Relaxed structures from a DFT study of BF2 adsorbed on Rh(111)

They can include metastable forms and reference structures, such as a clean host or a free molecule. Learned potentials proposed many of the starting structures, and made any amorphous part.

A slab (BF2Rh64), relaxed in rev-vdW-DF2 with the first 32 atoms held:
67
Lattice="10.7803 0 0 -5.3901 9.336 0 0 0 22.5" pbc="T T F"
Rh 0 1.556 6
Rh 2.695 1.556 6
Rh 5.39 1.556 6
Rh 8.085 1.556 6
Rh -1.347 3.89 6
Rh 1.347 3.89 6
Rh 4.043 3.89 6
Rh 6.738 3.89 6
Rh -2.695 6.224 6
Rh 0 6.224 6
Rh 2.695 6.224 6
Rh 5.39 6.224 6
Rh -4.043 8.558 6
Rh -1.348 8.558 6
Rh 1.348 8.558 6
Rh 4.043 8.558 6
Rh 1.347 0.778 8.2
Rh 4.043 0.778 8.2
Rh 6.738 0.778 8.2
Rh 9.433 0.778 8.2
Rh 0 3.112 8.2
Rh 2.695 3.112 8.2
Rh 5.39 3.112 8.2
Rh 8.085 3.112 8.2
Rh -1.347 5.446 8.2
Rh 1.347 5.446 8.2
Rh 4.043 5.446 8.2
Rh 6.738 5.446 8.2
Rh -2.695 7.78 8.2
Rh 0 7.78 8.2
Rh 2.695 7.78 8.2
Rh 5.39 7.78 8.2
Rh 2.689 0.01 10.373
Rh 5.382 0.005 10.367
Rh 8.079 0.004 10.363
Rh 10.776 0.004 10.366
Rh -1.35 2.338 10.366
Rh 1.345 2.341 10.367
Rh 4.036 2.341 10.365
Rh 6.729 2.338 10.365
Rh -0.008 4.675 10.355
Rh 2.689 4.661 10.384
Rh 5.387 4.675 10.354
Rh 8.079 4.669 10.371
Rh -1.353 7.001 10.366
Rh 1.346 7 10.37
Rh 4.034 7 10.37
Rh 6.731 7 10.366
Rh 2.688 1.532 12.531
Rh -0.015 1.558 12.533
Rh 5.385 1.557 12.533
Rh 8.076 1.561 12.528
Rh -1.344 3.89 12.531
Rh 6.718 3.891 12.532
Rh -2.703 6.221 12.533
Rh -0.011 6.227 12.529
Rh 2.684 6.25 12.539
Rh 5.385 6.226 12.529
Rh -4.053 8.551 12.53
Rh -1.354 8.553 12.53
Rh 1.339 8.567 12.529
Rh 4.037 8.566 12.53
Rh 1.335 3.889 12.594
Rh 4.037 3.887 12.592
B 2.707 3.897 14.352
F 2.7 2.768 15.107
F 2.691 5.037 15.092

A slab (BF2Rh64), relaxed in rev-vdW-DF2 with the first 32 atoms held:
67
Lattice="10.7803 0 0 -5.3901 9.336 0 0 0 22.5" pbc="T T F"
Rh 0 1.556 6
Rh 2.695 1.556 6
Rh 5.39 1.556 6
Rh 8.085 1.556 6
Rh -1.347 3.89 6
Rh 1.347 3.89 6
Rh 4.043 3.89 6
Rh 6.738 3.89 6
Rh -2.695 6.224 6
Rh 0 6.224 6
Rh 2.695 6.224 6
Rh 5.39 6.224 6
Rh -4.043 8.558 6
Rh -1.348 8.558 6
Rh 1.348 8.558 6
Rh 4.043 8.558 6
Rh 1.347 0.778 8.2
Rh 4.043 0.778 8.2
Rh 6.738 0.778 8.2
Rh 9.433 0.778 8.2
Rh 0 3.112 8.2
Rh 2.695 3.112 8.2
Rh 5.39 3.112 8.2
Rh 8.085 3.112 8.2
Rh -1.347 5.446 8.2
Rh 1.347 5.446 8.2
Rh 4.043 5.446 8.2
Rh 6.738 5.446 8.2
Rh -2.695 7.78 8.2
Rh 0 7.78 8.2
Rh 2.695 7.78 8.2
Rh 5.39 7.78 8.2
Rh 2.691 0.009 10.37
Rh 5.383 0.009 10.37
Rh 8.079 0.003 10.366
Rh 10.774 0.003 10.365
Rh 1.346 2.339 10.367
Rh 4.037 2.34 10.367
Rh 6.728 2.34 10.366
Rh 9.427 2.338 10.366
Rh 0.001 4.67 10.371
Rh 2.693 4.669 10.37
Rh 5.381 4.669 10.367
Rh 8.073 4.67 10.371
Rh -1.353 7.006 10.367
Rh 1.346 7.001 10.371
Rh 4.037 7 10.366
Rh 6.728 7.001 10.37
Rh -0.01 1.56 12.53
Rh 2.686 1.559 12.534
Rh 5.383 1.559 12.536
Rh 8.078 1.561 12.529
Rh -1.357 3.895 12.532
Rh 1.332 3.896 12.534
Rh 6.734 3.896 12.533
Rh -2.701 6.231 12.532
Rh -0.012 6.232 12.533
Rh 2.683 6.236 12.536
Rh 5.383 6.235 12.534
Rh -4.05 8.564 12.533
Rh -1.355 8.562 12.533
Rh 1.339 8.565 12.533
Rh 4.034 8.566 12.531
Rh 4.034 3.897 12.621
B 3.99 3.939 14.656
F 2.848 3.912 15.358
F 5.109 3.988 15.392

A slab (BF2Rh64), relaxed in rev-vdW-DF2 with the first 32 atoms held:
67
Lattice="10.7803 0 0 -5.3901 9.336 0 0 0 22.5" pbc="T T F"
Rh 0 1.556 6
Rh 2.695 1.556 6
Rh 5.39 1.556 6
Rh 8.085 1.556 6
Rh -1.347 3.89 6
Rh 1.347 3.89 6
Rh 4.043 3.89 6
Rh 6.738 3.89 6
Rh -2.695 6.224 6
Rh 0 6.224 6
Rh 2.695 6.224 6
Rh 5.39 6.224 6
Rh -4.043 8.558 6
Rh -1.348 8.558 6
Rh 1.348 8.558 6
Rh 4.043 8.558 6
Rh 1.347 0.778 8.2
Rh 4.043 0.778 8.2
Rh 6.738 0.778 8.2
Rh 9.433 0.778 8.2
Rh 0 3.112 8.2
Rh 2.695 3.112 8.2
Rh 5.39 3.112 8.2
Rh 8.085 3.112 8.2
Rh -1.347 5.446 8.2
Rh 1.347 5.446 8.2
Rh 4.043 5.446 8.2
Rh 6.738 5.446 8.2
Rh -2.695 7.78 8.2
Rh 0 7.78 8.2
Rh 2.695 7.78 8.2
Rh 5.39 7.78 8.2
Rh 2.689 0.004 10.366
Rh 5.389 0.005 10.366
Rh 8.08 0.008 10.367
Rh 10.77 0.006 10.366
Rh 1.336 2.336 10.37
Rh 4.042 2.335 10.371
Rh 6.735 2.335 10.37
Rh 9.425 2.336 10.367
Rh -0.01 4.667 10.37
Rh 2.688 4.671 10.366
Rh 5.388 4.666 10.371
Rh 8.08 4.666 10.367
Rh -1.354 7.005 10.365
Rh 1.343 7.011 10.37
Rh 4.034 7.011 10.371
Rh 6.731 7.005 10.366
Rh -0.008 1.561 12.536
Rh 2.685 1.56 12.533
Rh 5.373 1.56 12.536
Rh -1.355 3.896 12.534
Rh 1.34 3.895 12.533
Rh 4.029 3.896 12.533
Rh 6.724 3.901 12.533
Rh -2.704 6.231 12.529
Rh -0.009 6.227 12.533
Rh 2.686 6.226 12.532
Rh 5.381 6.23 12.532
Rh -4.051 8.562 12.529
Rh -1.359 8.561 12.531
Rh 1.334 8.558 12.534
Rh 4.035 8.559 12.533
Rh 8.074 1.56 12.621
B 7.983 1.578 14.655
F 7.438 2.588 15.35
F 8.478 0.579 15.398

A slab (BF2Rh64), relaxed in rev-vdW-DF2 with the first 32 atoms held:
67
Lattice="10.7803 0 0 -5.3901 9.336 0 0 0 22.5" pbc="T T F"
Rh 0 1.556 6
Rh 2.695 1.556 6
Rh 5.39 1.556 6
Rh 8.085 1.556 6
Rh -1.347 3.89 6
Rh 1.347 3.89 6
Rh 4.043 3.89 6
Rh 6.738 3.89 6
Rh -2.695 6.224 6
Rh 0 6.224 6
Rh 2.695 6.224 6
Rh 5.39 6.224 6
Rh -4.043 8.558 6
Rh -1.348 8.558 6
Rh 1.348 8.558 6
Rh 4.043 8.558 6
Rh 1.347 0.778 8.2
Rh 4.043 0.778 8.2
Rh 6.738 0.778 8.2
Rh 9.433 0.778 8.2
Rh 0 3.112 8.2
Rh 2.695 3.112 8.2
Rh 5.39 3.112 8.2
Rh 8.085 3.112 8.2
Rh -1.347 5.446 8.2
Rh 1.347 5.446 8.2
Rh 4.043 5.446 8.2
Rh 6.738 5.446 8.2
Rh -2.695 7.78 8.2
Rh 0 7.78 8.2
Rh 2.695 7.78 8.2
Rh 5.39 7.78 8.2
Rh 2.696 0.002 10.371
Rh 5.388 0.002 10.37
Rh 8.076 0.001 10.367
Rh 10.768 0.003 10.371
Rh 1.342 2.338 10.367
Rh 4.041 2.333 10.371
Rh 6.732 2.333 10.366
Rh 9.423 2.333 10.37
Rh -0.004 4.678 10.37
Rh 2.688 4.677 10.37
Rh 5.384 4.671 10.366
Rh 8.079 4.672 10.365
Rh -1.349 7.008 10.367
Rh 1.342 7.008 10.367
Rh 4.033 7.008 10.366
Rh 6.732 7.007 10.366
Rh -0.006 1.563 12.532
Rh 2.683 1.564 12.533
Rh 5.378 1.57 12.536
Rh 8.079 1.568 12.534
Rh -1.354 3.897 12.533
Rh 1.34 3.894 12.533
Rh 4.035 3.897 12.533
Rh 6.73 3.898 12.531
Rh -2.705 6.228 12.53
Rh -0.008 6.228 12.534
Rh 2.687 6.229 12.536
Rh 5.383 6.229 12.529
Rh -4.052 8.563 12.532
Rh -1.363 8.565 12.534
Rh 4.038 8.564 12.533
Rh 1.339 8.567 12.621
B 1.293 8.656 14.655
F 0.15 8.644 15.356
F 2.412 8.716 15.391

A slab (BF2Rh64), relaxed in rev-vdW-DF2 with the first 32 atoms held:
67
Lattice="10.7803 0 0 -5.3901 9.336 0 0 0 22.5" pbc="T T F"
Rh 0 1.556 6
Rh 2.695 1.556 6
Rh 5.39 1.556 6
Rh 8.085 1.556 6
Rh -1.347 3.89 6
Rh 1.347 3.89 6
Rh 4.043 3.89 6
Rh 6.738 3.89 6
Rh -2.695 6.224 6
Rh 0 6.224 6
Rh 2.695 6.224 6
Rh 5.39 6.224 6
Rh -4.043 8.558 6
Rh -1.348 8.558 6
Rh 1.348 8.558 6
Rh 4.043 8.558 6
Rh 1.347 0.778 8.2
Rh 4.043 0.778 8.2
Rh 6.738 0.778 8.2
Rh 9.433 0.778 8.2
Rh 0 3.112 8.2
Rh 2.695 3.112 8.2
Rh 5.39 3.112 8.2
Rh 8.085 3.112 8.2
Rh -1.347 5.446 8.2
Rh 1.347 5.446 8.2
Rh 4.043 5.446 8.2
Rh 6.738 5.446 8.2
Rh -2.695 7.78 8.2
Rh 0 7.78 8.2
Rh 2.695 7.78 8.2
Rh 5.39 7.78 8.2
Rh 2.689 0.004 10.366
Rh 5.389 0.005 10.366
Rh 8.08 0.008 10.367
Rh 10.77 0.006 10.366
Rh 1.336 2.336 10.37
Rh 4.043 2.336 10.371
Rh 6.735 2.335 10.37
Rh 9.425 2.336 10.367
Rh -0.01 4.667 10.37
Rh 2.689 4.671 10.366
Rh 5.389 4.666 10.371
Rh 8.08 4.666 10.367
Rh -1.353 7.005 10.365
Rh 1.343 7.011 10.37
Rh 4.034 7.011 10.371
Rh 6.731 7.005 10.366
Rh -0.007 1.561 12.536
Rh 2.685 1.559 12.533
Rh 5.373 1.56 12.536
Rh -1.355 3.895 12.534
Rh 1.34 3.895 12.533
Rh 4.03 3.896 12.533
Rh 6.724 3.9 12.534
Rh -2.703 6.23 12.53
Rh -0.009 6.227 12.533
Rh 2.686 6.226 12.532
Rh 5.381 6.229 12.532
Rh -4.05 8.562 12.529
Rh -1.359 8.561 12.531
Rh 1.334 8.558 12.534
Rh 4.036 8.559 12.533
Rh 8.074 1.559 12.621
B 7.99 1.566 14.655
F 8.483 0.561 15.392
F 7.45 2.574 15.356
